Relaxed crystal structures

Pd2AlGe2 (P-3m1), relaxed in r2SCAN:
{"group": "P-3m1", "cell": {"a": 4.301, "c": 5.258}, "sites": [["Al", "1a", 0, 0, 0], ["Pd", "2d", "1/3", "2/3", 0.1525], ["Ge", "2d", "1/3", "2/3", 0.6505]]}

Rh2AlGe2 (P-3m1), relaxed in r2SCAN:
{"group": "P-3m1", "cell": {"a": 4.229, "c": 5.02}, "sites": [["Al", "1a", 0, 0, 0], ["Rh", "2d", "1/3", "2/3", 0.1597], ["Ge", "2d", "1/3", "2/3", 0.6545]]}

Pd2AlGe (P21), relaxed in r2SCAN:
{"group": "P2_1", "cell": {"a": 4.915, "b": 4.95, "c": 4.885, "beta": 90.68}, "sites": [["Pd", "2a", 0.15, 0.145, 0.8949], ["Pd", "2a", 0.3527, 0.8497, 0.3949], ["Ge", "2a", 0.8384, 0.8411, 0.6028], ["Al", "2a", 0.6534, 0.1512, 0.0925]]}

Pd3Al4Ge (R3m), relaxed in r2SCAN:
{"group": "R3m", "cell": {"a": 4.179, "c": 26.034}, "sites": [["Al", "3a", 0, 0, 0], ["Ge", "3a", 0, 0, 0.2003], ["Pd", "3a", 0, 0, 0.3001], ["Al", "3a", 0, 0, 0.4019], ["Pd", "3a", 0, 0, 0.498], ["Al", "3a", 0, 0, 0.5944], ["Pd", "3a", 0, 0, 0.6963], ["Al", "3a", 0, 0, 0.7961]]}

PdAl3 (Cmcm), relaxed in r2SCAN:
{"group": "Cmcm", "cell": {"a": 3.209, "b": 9.433, "c": 8.265}, "sites": [["Pd", "4c", 0, 0.738, 0.25], ["Al", "4c", 0, 0.4584, 0.25], ["Al", "8f", 0, 0.1342, 0.0349]]}

PdAl3 (Cmcm), relaxed in PBEsol:
{"group": "Cmcm", "cell": {"a": 3.287, "b": 9.329, "c": 8.217}, "sites": [["Pd", "4c", 0, 0.735, 0.25], ["Al", "4c", 0, 0.4535, 0.25], ["Al", "8f", 0, 0.1352, 0.0369]]}

Pd2Al5 (I4/mmm), relaxed in PBEsol:
{"group": "I4/mmm", "cell": {"a": 2.899, "c": 25.235}, "sites": [["Al", "2a", 0, 0, 0], ["Pd", "4e", 0, 0, 0.436], ["Al", "4e", 0, 0, 0.1306], ["Al", "4e", 0, 0, 0.2903]]}

PdAl3 (P63/mmc), relaxed in PBEsol:
{"group": "P6_3/mmc", "cell": {"a": 4.341, "c": 7.825}, "sites": [["Pd", "2c", "1/3", "2/3", 0.25], ["Al", "2b", 0, 0, 0.25], ["Al", "4f", "1/3", "2/3", 0.5767]]}

Pd2AlGe (P21/m), relaxed in r2SCAN:
{"group": "P2_1/m", "cell": {"a": 5.865, "b": 3.32, "c": 6.465, "beta": 89.91}, "sites": [["Pd", "2e", 0.0053, 0.25, 0.191], ["Pd", "2e", 0.5029, 0.25, 0.3079], ["Ge", "2e", 0.1874, 0.25, 0.5687], ["Al", "2e", 0.6835, 0.25, 0.9373]]}

Pd3Al5 (R-3m), relaxed in r2SCAN:
{"group": "R-3m", "cell": {"a": 4.183, "c": 25.992}, "sites": [["Al", "3a", 0, 0, 0], ["Al", "6c", 0, 0, 0.2012], ["Pd", "6c", 0, 0, 0.3011], ["Al", "6c", 0, 0, 0.4036], ["Pd", "3b", 0, 0, 0.5]]}

Pd3Al4Ge (R-3m), relaxed in r2SCAN:
{"group": "R-3m", "cell": {"a": 4.173, "c": 26.385}, "sites": [["Ge", "3a", 0, 0, 0], ["Al", "6c", 0, 0, 0.2005], ["Pd", "6c", 0, 0, 0.2989], ["Al", "6c", 0, 0, 0.4055], ["Pd", "3b", 0, 0, 0.5]]}
